Relaxed structures from a DFT study of an O vacancy near the interface of amorphous HfO2 on amorphous In3GaZn2O8

They can include metastable forms and reference structures, such as a clean host or a free molecule. Learned potentials proposed many of the starting structures, and made any amorphous part.

A reaction's end (Ga10H2Hf40In30O159Zn20, charge +2), relaxed in r2SCAN under constraints:
261
Lattice="11 0 0 0 11 0 0 0 26.6804" pbc="T T T"
O 7.835 0.875 0
O 4.366 5.625 0.297
In 1.794 9.374 0.436
O 4.898 0.034 0.551
O 3.516 8.251 0.646
Ga 0.898 4.169 0.745
In 9.476 2.045 0.89
O 0.489 7.797 0.889
O 10.488 5.441 0.968
Zn 4.984 1.919 1.065
O 7.392 9.643 1.418
O 6.982 5.443 1.531
Zn 6.895 7.533 1.525
O 8.877 7.428 1.574
In 9.562 9.537 1.764
O 0.519 2.74 1.931
O 0.621 10.27 1.924
O 1.949 5.133 1.99
In 4.784 9.554 2.004
Zn 7.166 0.464 2.149
In 3.668 6.507 2.058
In 1.726 1.064 2.184
Ga 0.715 6.544 2.334
O 9.172 0.531 2.443
O 3.51 2.218 2.399
O 6.377 2.342 2.438
In 8.872 5.326 2.412
Zn 5.928 4.184 2.496
O 9.072 3.262 2.781
O 5.32 7.67 2.771
O 3.032 10.459 2.919
O 2.1 7.481 3.14
Zn 3.021 3.858 3.323
O 4.583 5.076 3.479
O 5.76 10.783 3.491
O 10.515 6.057 3.65
Zn 4.219 0.917 3.804
In 1.467 9.297 3.779
O 10.207 9.169 3.869
Zn 7.671 2.454 3.957
In 10.96 3.47 3.987
O 0.674 1.308 4.225
O 7.896 5.695 4.286
In 9.886 0.205 4.505
In 5.733 6.64 4.69
In 9.21 7.455 4.695
O 1.833 3.98 4.798
O 7.243 8.174 4.786
O 7.953 0.744 4.948
In 6.604 10.008 5.302
O 3.453 1.37 5.455
O 9.783 3.71 5.646
O 3.785 6.951 5.65
O 7.027 3.145 5.679
O 1.814 9.313 5.8
Ga 8.068 4.692 5.882
In 1.513 1.213 6.239
In 2.592 5.293 6.241
O 4.707 9.75 6.285
O 6.295 5.569 6.378
O 10.643 0.098 6.495
Ga 3.339 8.495 6.543
O 9.857 7.995 6.574
Ga 4.224 0.448 6.878
Zn 5.479 3.633 6.879
In 7.594 1.466 6.988
Zn 0.279 9.22 7.003
O 7.426 10.384 7.193
O 5.528 1.605 7.396
O 3.805 4.264 7.516
O 8.804 5.341 7.475
O 0.991 5.582 7.472
In 10.572 4.019 7.68
O 2.71 0.334 7.889
O 0.844 2.296 7.933
Ga 9.134 7.082 7.96
O 9.073 2.361 8.075
Zn 6.346 6.094 8.197
O 2.859 8.117 8.283
In 10.303 0.618 8.565
O 6.322 4.105 8.796
O 7.525 7.584 8.761
O 0.489 9.803 8.867
Zn 1.471 6.753 8.982
In 7.014 9.694 9.087
O 10.421 7.058 9.289
Zn 5.392 1.321 9.41
Zn 2.125 1.963 9.371
In 2.635 9.828 9.524
In 4.307 4.477 9.575
O 4.95 10.387 9.599
O 7.268 1.229 9.668
In 8.016 3.395 9.741
O 9.044 10.055 9.721
O 10.056 4.263 9.806
O 5.269 6.448 9.846
O 3.978 2.457 9.898
O 2.642 5.669 10.243
Ga 10.509 8.829 10.263
O 10.427 1.213 10.529
O 1.364 8.061 10.711
O 2.319 0.469 10.759
Ga 9.809 5.933 10.774
In 7.011 7.096 11.02
O 8.008 5.287 11.146
In 3.751 7.233 11.096
In 8.5 0.588 11.227
O 1.65 2.965 11.209
O 6.654 9.126 11.171
O 9.172 7.685 11.336
In 10.607 3.039 11.6
Ga 5.155 10.149 11.569
O 8.501 2.708 11.749
O 3.555 9.178 11.668
Zn 0.757 0.399 11.844
In 3.575 1.922 11.952
O 4.059 4.085 12.081
In 2.039 4.797 12.109
O 10.813 9.706 12.088
O 5.447 0.89 12.249
O 10.88 5.266 12.175
O 5.387 6.787 12.553
In 1.364 8.376 12.803
Zn 8.061 4.24 12.858
O 8.072 10.738 13.032
In 9.132 8.824 13.104
O 10.833 1.493 13.192
Ga 5.011 5.109 13.232
O 2.581 6.6 13.213
O 2.635 1.026 13.626
O 6.415 4.075 13.747
O 5.252 9.87 13.728
O 10.717 7.536 13.885
O 1.216 3.927 13.962
O 7.721 7.696 14.038
Zn 5.864 8.045 14.025
Hf 6.422 0.391 14.244
Hf 10.977 5.61 14.338
Zn 3.416 10.377 14.349
O 9.194 4.627 14.378
Zn 9.831 0.68 14.716
Hf 1.188 2.037 14.714
O 2.256 8.775 14.728
O 4.354 5.264 14.988
O 5.192 1.911 15.063
Hf 3.175 6.942 15.325
O 0.567 0.002 15.506
O 8.187 0.192 15.451
Zn 8.263 6.715 15.536
O 10.379 2.418 15.695
Hf 5.849 3.852 15.708
O 4.896 7.988 15.712
O 1.474 5.905 15.793
O 5.913 10.796 16.244
O 2.418 2.366 16.327
O 7.527 2.684 16.29
O 9.983 5.942 16.26
O 3.238 10.672 16.327
Hf 9.194 3.886 16.363
O 7.008 5.378 16.351
Hf 1.46 9.678 16.672
Hf 4.369 1.238 16.831
O 7.64 7.925 17.036
Hf 7.836 0.824 17.315
O 2.533 7.723 17.276
O 10.843 8.256 17.324
Hf 5.852 8.947 17.28
O 4.809 3.361 17.352
O 10.988 4.005 17.65
Hf 0.592 6.342 17.584
O 9.603 10.671 17.922
Hf 1.782 3.089 18.045
O 8.528 4.559 18.208
O 5.967 1.259 18.316
Hf 6.992 5.982 18.343
Hf 9.098 8.73 18.297
O 5.256 7.322 18.367
O 7.292 10.019 18.488
O 8.988 1.953 18.612
O 2.125 5.043 18.633
O 1.921 10.145 18.592
O 3.341 1.857 18.725
O 4.728 9.799 18.88
O 0.715 1.768 19.163
Hf 3.431 8.173 19.16
Hf 5.207 2.969 19.397
Hf 9.896 3.639 19.445
O 8.271 7.127 19.431
O 5.986 4.786 19.498
O 10.635 5.884 19.466
O 1.446 7.677 19.742
Hf 9.977 0.443 19.795
Hf 6.229 0.011 20.104
Hf 2.532 0.469 20.051
O 10.061 9.122 20.069
O 6.758 2.181 20.537
Hf 1.564 5.734 20.489
O 3.651 6.641 20.535
O 4.519 0.954 20.749
O 0.552 3.959 20.839
O 8.658 4.536 20.772
O 8.193 10.861 20.876
O 2.954 9.489 20.961
O 0.635 10.994 21.012
O 9.706 2.107 21.087
O 4.223 3.626 21.053
Hf 9.301 6.387 21.103
Hf 0.69 8.948 21.235
O 2.294 1.853 21.659
O 5.991 9.718 21.753
O 0.175 6.896 21.898
Hf 7.532 3.314 21.98
Hf 4.504 5.442 21.993
O 7.992 7.649 22.002
Hf 0.438 2.326 22.113
O 2.351 5.437 22.348
O 6.486 5.062 22.365
Hf 8.041 9.591 22.511
Hf 4.111 2.135 22.604
Hf 4.21 9.189 22.623
O 10.137 9.416 22.837
O 8.96 5.513 23.096
O 4.983 7.281 23.136
O 1.988 8.409 23.067
O 3.985 0.082 23.178
O 6.125 2.268 23.198
O 4.119 4.083 23.513
O 8.615 2.825 23.638
O 0.513 0.851 23.717
Hf 1.387 6.454 23.694
Hf 7.247 6.578 23.694
O 0.395 3.478 23.767
H 1.728 8.908 23.879
O 8.406 0.028 24.147
O 7.328 8.613 24.235
O 3.214 1.966 24.581
Hf 10.261 10.512 24.611
Hf 9.61 4.319 24.698
O 3.903 9.154 24.775
O 2.896 6.193 24.922
O 6.027 0.164 24.967
Hf 7.195 1.909 24.96
O 5.803 5.725 24.987
O 10.95 6.036 25.006
H 0.763 8.873 25.035
Hf 4.033 0.146 25.27
Hf 1.156 1.976 25.314
Hf 3.979 4.198 25.481
O 8.397 6.101 25.492
Hf 4.521 7.311 25.58
O 8.175 3.465 26.029
Hf 7.243 9.851 25.981
O 5.469 2.893 26.076
O 9.348 9.167 26.114
O 10.699 0.735 26.18
O 10.708 3.257 26.184
O 2.244 3.562 26.296
O 2.272 0.354 26.429
Zn 6.878 4.895 26.389
Hf 9.902 7.13 26.433
O 6.099 8.206 26.497

A reaction's end (Ga10H2Hf40In30O159Zn20, charge +2), relaxed in r2SCAN:
261
Lattice="11 0 0 0 11 0 0 0 26.6804" pbc="T T T"
In 1.649 9.343 0.244
O 4.303 5.639 0.315
O 5.012 10.991 0.534
O 3.409 8.268 0.641
Ga 0.87 4.177 0.669
In 9.494 2.058 0.862
O 10.406 5.378 0.918
O 0.397 7.777 0.927
Zn 4.998 1.901 1.04
O 7.431 9.635 1.414
O 6.92 5.434 1.541
Zn 6.848 7.546 1.543
O 8.822 7.413 1.627
O 0.494 2.696 1.808
In 9.582 9.542 1.764
O 0.66 10.222 1.894
O 1.891 5.109 1.959
In 4.69 9.559 2.006
In 3.618 6.499 2.077
Zn 7.168 0.434 2.171
In 1.723 1.035 2.177
Ga 0.674 6.517 2.329
O 9.179 0.535 2.432
O 3.513 2.205 2.374
O 6.377 2.33 2.43
In 8.82 5.302 2.396
Zn 5.886 4.161 2.512
O 9.08 3.251 2.784
O 5.265 7.682 2.767
O 3.028 10.482 2.992
O 2.058 7.42 3.178
Zn 2.995 3.836 3.293
O 4.546 5.069 3.486
O 5.748 10.77 3.478
O 10.479 6.011 3.633
In 1.461 9.267 3.748
Zn 4.23 0.935 3.814
O 10.202 9.168 3.863
Zn 7.669 2.449 3.95
In 10.94 3.495 3.964
O 0.662 1.344 4.195
O 7.87 5.685 4.282
In 9.885 0.214 4.489
In 5.715 6.634 4.686
In 9.188 7.449 4.668
O 1.815 3.987 4.771
O 7.222 8.168 4.767
O 7.945 0.735 4.934
In 6.591 10.002 5.293
O 3.454 1.406 5.459
O 9.771 3.709 5.642
O 3.778 6.956 5.644
O 7.016 3.139 5.671
O 1.799 9.312 5.777
Ga 8.056 4.689 5.879
In 1.507 1.226 6.218
In 2.585 5.293 6.222
O 4.692 9.762 6.274
O 6.282 5.566 6.377
O 10.642 0.11 6.474
O 9.843 7.99 6.549
Ga 3.324 8.505 6.527
Ga 4.215 0.459 6.874
Zn 5.469 3.631 6.878
In 7.59 1.461 6.972
Zn 0.264 9.222 6.978
O 7.418 10.38 7.183
O 5.527 1.605 7.398
O 3.793 4.266 7.508
O 8.792 5.343 7.472
O 0.986 5.583 7.458
In 10.565 4.021 7.67
O 2.7 0.338 7.881
O 0.838 2.298 7.923
Ga 9.13 7.085 7.948
O 9.063 2.356 8.069
Zn 6.341 6.096 8.194
O 2.851 8.123 8.268
In 10.305 0.622 8.556
O 6.314 4.106 8.795
O 7.522 7.59 8.756
O 0.479 9.803 8.845
Zn 1.473 6.757 8.967
In 7.013 9.705 9.084
O 10.419 7.061 9.279
Zn 5.388 1.321 9.409
Zn 2.124 1.962 9.36
In 2.627 9.826 9.515
In 4.296 4.483 9.568
O 4.947 10.384 9.602
O 7.263 1.217 9.672
In 8.01 3.391 9.734
O 9.043 10.057 9.718
O 10.052 4.261 9.796
O 5.265 6.457 9.844
O 3.974 2.459 9.892
O 2.636 5.68 10.239
Ga 10.506 8.833 10.252
O 10.427 1.21 10.525
O 1.369 8.085 10.696
O 2.319 0.467 10.753
Ga 9.804 5.931 10.76
In 7.013 7.105 11.005
O 8.004 5.289 11.137
In 3.752 7.236 11.109
In 8.5 0.583 11.23
O 1.651 2.969 11.198
O 6.673 9.144 11.184
O 9.172 7.684 11.331
In 10.609 3.035 11.594
Ga 5.161 10.158 11.572
O 8.502 2.707 11.739
O 3.566 9.182 11.689
Zn 0.758 0.4 11.841
In 3.573 1.926 11.948
O 4.058 4.091 12.07
In 2.037 4.799 12.105
O 10.807 9.709 12.084
O 10.877 5.265 12.162
O 5.446 0.897 12.259
O 5.409 6.786 12.55
Zn 8.053 4.237 12.845
In 1.363 8.381 12.792
In 9.134 8.818 13.105
O 8.107 10.771 13.069
O 10.848 1.494 13.191
Ga 5.016 5.108 13.222
O 2.608 6.616 13.18
O 2.632 1.043 13.629
O 6.41 4.059 13.737
O 5.279 9.883 13.739
O 10.721 7.531 13.87
O 1.205 3.922 13.957
Zn 5.877 8.048 14.015
O 7.734 7.704 14.064
Hf 6.439 0.397 14.276
Hf 10.954 5.599 14.32
Zn 3.429 10.389 14.323
O 9.18 4.598 14.374
Zn 9.82 0.665 14.68
Hf 1.188 2.038 14.738
O 2.257 8.79 14.714
O 4.345 5.256 14.975
O 5.174 1.907 15.079
Hf 3.18 6.947 15.304
O 0.561 0.005 15.521
O 8.22 0.138 15.509
Zn 8.252 6.72 15.574
O 10.354 2.398 15.676
Hf 5.841 3.852 15.698
O 1.457 5.933 15.736
O 4.902 7.997 15.695
O 7.521 2.651 16.272
O 6.97 5.385 16.346
O 9.971 5.92 16.252
O 3.243 10.697 16.294
O 5.921 10.797 16.258
O 2.406 2.403 16.369
Hf 9.181 3.859 16.353
Hf 1.481 9.67 16.653
Hf 4.371 1.237 16.847
O 7.677 7.927 17.066
O 2.515 7.729 17.233
Hf 7.868 0.806 17.346
Hf 5.896 8.934 17.266
O 4.875 3.39 17.398
O 10.826 8.267 17.368
Hf 0.584 6.353 17.538
O 10.973 3.963 17.64
Hf 1.778 3.101 18.104
O 9.65 10.61 18.115
O 8.443 4.546 18.202
O 5.997 1.243 18.32
O 5.226 7.307 18.295
Hf 6.874 5.944 18.369
Hf 9.096 8.664 18.423
O 2.139 5.099 18.518
O 7.322 10.006 18.5
O 9.048 2 18.583
O 2.075 10.082 18.56
O 3.366 1.853 18.734
O 4.804 9.78 18.901
Hf 3.417 8.225 19.113
O 0.801 1.629 19.152
Hf 5.223 2.927 19.415
Hf 9.858 3.76 19.43
O 10.615 5.894 19.4
O 8.114 7.066 19.437
O 5.882 4.839 19.684
O 1.458 7.71 19.741
Hf 10.019 0.585 19.825
Hf 2.498 0.437 20.05
Hf 6.251 10.985 20.11
O 9.959 8.58 20.314
Hf 1.628 5.767 20.399
O 3.68 6.661 20.428
O 6.807 2.184 20.529
O 0.725 3.901 20.57
O 4.53 0.933 20.739
O 8.695 4.621 20.816
O 0.593 10.785 20.897
O 8.278 10.847 20.865
O 4.17 3.521 21.024
O 2.97 9.46 20.997
O 9.784 2.236 21.126
Hf 9.297 6.536 21.095
Hf 0.711 8.824 21.341
O 2.232 1.78 21.728
Hf 4.58 5.387 21.797
O 6.028 9.751 21.779
O 0.242 6.722 21.888
Hf 7.573 3.336 21.982
O 7.904 7.687 22.011
Hf 0.489 2.611 22.149
O 2.494 5.36 22.176
O 6.51 5.017 22.41
Hf 8.07 9.604 22.523
Hf 4.138 2.084 22.591
Hf 4.236 9.127 22.607
O 5.051 7.239 23.017
O 10.195 9.411 22.954
O 8.94 5.655 23.127
O 1.945 8.208 23.104
O 4.003 0.034 23.181
O 6.175 2.238 23.176
O 4.168 4.036 23.451
O 0.411 4.1 23.512
Hf 1.332 6.059 23.624
O 8.653 2.928 23.661
Hf 7.173 6.611 23.684
O 0.412 1.164 23.789
H 1.823 8.717 23.924
O 8.432 0.111 24.109
O 7.337 8.656 24.258
O 3.252 1.92 24.584
Hf 10.258 10.617 24.623
Hf 9.577 4.462 24.727
O 3.897 9.107 24.756
O 6.051 0.185 24.946
O 2.9 6.096 24.854
Hf 7.235 1.932 24.954
O 5.747 5.72 25.016
O 10.916 6.199 25.071
H 0.961 9.344 25.218
Hf 4.086 0.092 25.258
Hf 4.018 4.212 25.409
Hf 1.307 1.883 25.481
O 8.32 6.086 25.525
Hf 4.448 7.28 25.644
O 10.791 3.253 25.986
Hf 7.222 9.862 26.008
O 5.515 2.913 26.07
O 8.223 3.458 26.092
O 9.368 9.196 26.091
O 10.792 0.68 26.283
O 2.287 3.575 26.277
Zn 6.843 4.847 26.407
O 2.39 0.406 26.534
Hf 9.802 7.15 26.467
O 6.05 8.213 26.502
O 7.882 0.863 26.645

A reaction's end (Ga10H2Hf40In30O159Zn20, charge +2), relaxed in r2SCAN:
261
Lattice="11 0 0 0 11 0 0 0 26.6804" pbc="T T T"
O 4.301 5.639 0.323
In 1.648 9.345 0.25
O 5.011 10.991 0.538
O 3.408 8.27 0.649
Ga 0.87 4.178 0.672
In 9.494 2.059 0.866
O 10.406 5.38 0.921
O 0.394 7.781 0.934
Zn 4.999 1.901 1.043
O 7.431 9.637 1.419
O 6.919 5.434 1.545
Zn 6.848 7.547 1.548
O 8.821 7.414 1.63
O 0.494 2.698 1.81
In 9.582 9.543 1.768
O 0.66 10.225 1.9
O 1.89 5.109 1.964
In 4.691 9.561 2.012
In 3.617 6.499 2.086
Zn 7.169 0.436 2.176
In 1.724 1.037 2.181
Ga 0.673 6.518 2.333
O 9.18 0.536 2.436
O 3.514 2.206 2.377
O 6.376 2.331 2.434
In 8.819 5.304 2.399
Zn 5.885 4.162 2.517
O 9.079 3.252 2.787
O 5.264 7.683 2.772
O 3.028 10.483 2.997
O 2.056 7.419 3.185
Zn 2.995 3.836 3.298
O 4.545 5.069 3.493
O 5.748 10.772 3.483
O 10.478 6.01 3.637
Zn 4.231 0.937 3.818
In 1.461 9.268 3.752
O 10.202 9.169 3.867
Zn 7.669 2.451 3.954
In 10.94 3.497 3.968
O 0.662 1.346 4.199
O 7.869 5.687 4.286
In 9.886 0.216 4.492
In 5.716 6.636 4.691
In 9.188 7.449 4.672
O 1.814 3.988 4.775
O 7.222 8.169 4.771
O 7.946 0.736 4.938
In 6.591 10.003 5.297
O 3.455 1.408 5.463
O 9.77 3.71 5.646
O 3.778 6.957 5.648
O 7.015 3.141 5.674
O 1.799 9.313 5.781
Ga 8.056 4.69 5.883
In 1.507 1.229 6.222
In 2.585 5.295 6.226
O 4.692 9.763 6.278
O 6.282 5.566 6.381
O 10.643 0.111 6.478
Ga 3.324 8.507 6.532
O 9.843 7.992 6.553
Ga 4.215 0.461 6.878
Zn 5.469 3.632 6.882
In 7.59 1.462 6.976
Zn 0.264 9.223 6.982
O 7.419 10.382 7.187
O 5.527 1.606 7.402
O 3.792 4.267 7.512
O 8.792 5.344 7.476
O 0.986 5.585 7.461
In 10.564 4.022 7.674
O 2.7 0.34 7.884
O 0.838 2.3 7.927
Ga 9.13 7.087 7.952
O 9.063 2.357 8.073
Zn 6.341 6.097 8.199
O 2.85 8.124 8.272
In 10.305 0.623 8.559
O 6.313 4.107 8.799
O 7.522 7.591 8.76
O 0.479 9.804 8.849
Zn 1.472 6.758 8.97
In 7.013 9.706 9.088
O 10.418 7.062 9.283
Zn 5.388 1.323 9.413
Zn 2.124 1.964 9.364
In 2.627 9.828 9.519
In 4.296 4.485 9.572
O 4.947 10.386 9.606
O 7.263 1.218 9.676
In 8.01 3.392 9.738
O 9.042 10.059 9.722
O 10.051 4.262 9.8
O 5.264 6.458 9.848
O 3.974 2.461 9.896
O 2.635 5.681 10.243
Ga 10.505 8.834 10.256
O 10.427 1.212 10.528
O 1.368 8.086 10.7
O 2.318 0.468 10.757
Ga 9.803 5.932 10.764
In 7.012 7.106 11.009
O 8.003 5.29 11.141
In 3.751 7.237 11.112
In 8.5 0.584 11.234
O 1.651 2.97 11.202
O 6.672 9.146 11.188
O 9.171 7.686 11.335
In 10.608 3.036 11.599
Ga 5.161 10.16 11.575
O 8.502 2.708 11.743
O 3.565 9.184 11.692
Zn 0.758 0.401 11.845
In 3.572 1.927 11.952
O 4.057 4.093 12.074
In 2.036 4.8 12.109
O 10.806 9.71 12.088
O 10.876 5.266 12.166
O 5.445 0.899 12.263
O 5.408 6.788 12.554
Zn 8.051 4.238 12.849
In 1.361 8.382 12.797
In 9.132 8.819 13.109
O 8.106 10.773 13.073
O 10.847 1.495 13.195
Ga 5.015 5.109 13.226
O 2.607 6.617 13.183
O 2.632 1.044 13.633
O 6.409 4.061 13.741
O 5.278 9.885 13.743
O 10.719 7.532 13.874
O 1.203 3.923 13.961
Zn 5.875 8.049 14.019
O 7.733 7.705 14.068
Hf 6.438 0.398 14.28
Hf 10.953 5.6 14.323
Zn 3.428 10.39 14.327
O 9.179 4.599 14.377
Zn 9.82 0.665 14.684
Hf 1.188 2.039 14.742
O 2.256 8.791 14.718
O 4.343 5.257 14.979
O 5.173 1.908 15.083
Hf 3.179 6.948 15.307
O 0.561 0.006 15.525
O 8.219 0.139 15.512
Zn 8.251 6.721 15.579
O 10.353 2.399 15.68
Hf 5.84 3.853 15.702
O 1.456 5.934 15.739
O 4.901 7.998 15.699
O 7.52 2.652 16.276
O 9.969 5.921 16.255
O 3.242 10.698 16.298
O 5.921 10.798 16.261
O 2.405 2.404 16.372
Hf 9.18 3.86 16.357
O 6.968 5.386 16.351
Hf 1.479 9.671 16.657
Hf 4.369 1.238 16.85
O 7.677 7.928 17.07
O 2.514 7.73 17.236
Hf 7.867 0.807 17.349
Hf 5.896 8.935 17.27
O 4.875 3.392 17.403
O 10.825 8.268 17.372
Hf 0.583 6.353 17.541
O 10.971 3.964 17.644
Hf 1.776 3.102 18.108
O 9.649 10.611 18.119
O 8.441 4.547 18.206
O 5.996 1.244 18.324
O 5.226 7.307 18.299
Hf 6.872 5.945 18.374
Hf 9.095 8.664 18.427
O 2.137 5.1 18.521
O 7.321 10.007 18.504
O 9.048 2 18.587
O 2.074 10.084 18.564
O 3.365 1.854 18.738
O 4.803 9.78 18.905
Hf 3.416 8.226 19.116
O 0.8 1.63 19.156
Hf 5.221 2.928 19.419
Hf 9.857 3.761 19.434
O 10.614 5.895 19.404
O 8.113 7.066 19.442
O 5.879 4.842 19.692
O 1.456 7.711 19.745
Hf 10.019 0.585 19.829
Hf 2.498 0.438 20.055
Hf 6.251 10.986 20.113
O 9.958 8.581 20.319
Hf 1.627 5.768 20.402
O 3.677 6.659 20.427
O 6.806 2.184 20.532
O 0.725 3.902 20.572
O 4.53 0.933 20.742
O 8.695 4.621 20.82
O 0.592 10.785 20.901
O 8.277 10.848 20.869
O 4.168 3.52 21.027
O 2.97 9.46 21.001
O 9.784 2.237 21.13
Hf 9.297 6.536 21.1
Hf 0.71 8.825 21.346
O 2.231 1.779 21.732
Hf 4.582 5.388 21.795
O 6.028 9.752 21.782
O 0.242 6.723 21.892
Hf 7.573 3.335 21.986
O 7.904 7.688 22.014
Hf 0.489 2.612 22.152
O 2.495 5.361 22.178
O 6.511 5.015 22.415
Hf 8.068 9.605 22.527
Hf 4.138 2.084 22.595
Hf 4.237 9.124 22.609
O 5.055 7.237 23.004
O 10.194 9.412 22.958
O 8.939 5.656 23.131
O 1.946 8.207 23.108
O 4.003 0.033 23.184
O 6.175 2.237 23.179
O 4.169 4.037 23.454
O 0.41 4.101 23.515
Hf 1.333 6.059 23.627
O 8.653 2.929 23.665
Hf 7.17 6.612 23.686
O 0.411 1.166 23.793
H 1.824 8.712 23.931
O 8.43 0.112 24.113
O 7.333 8.657 24.261
O 3.252 1.92 24.588
Hf 10.257 10.618 24.627
Hf 9.576 4.464 24.73
O 3.9 9.104 24.758
O 2.901 6.098 24.857
O 6.05 0.187 24.951
Hf 7.234 1.934 24.959
O 5.744 5.726 25.021
O 10.917 6.201 25.075
H 0.959 9.34 25.225
Hf 4.085 0.091 25.261
Hf 4.017 4.214 25.411
Hf 1.307 1.884 25.485
O 8.32 6.088 25.528
Hf 4.445 7.281 25.658
O 10.791 3.255 25.989
Hf 7.221 9.864 26.013
O 5.515 2.916 26.073
O 8.223 3.46 26.096
O 9.366 9.197 26.095
O 10.79 0.682 26.287
O 2.287 3.576 26.279
Zn 6.843 4.85 26.41
O 2.389 0.406 26.537
Hf 9.802 7.151 26.47
O 6.049 8.215 26.509
O 7.881 0.865 26.649
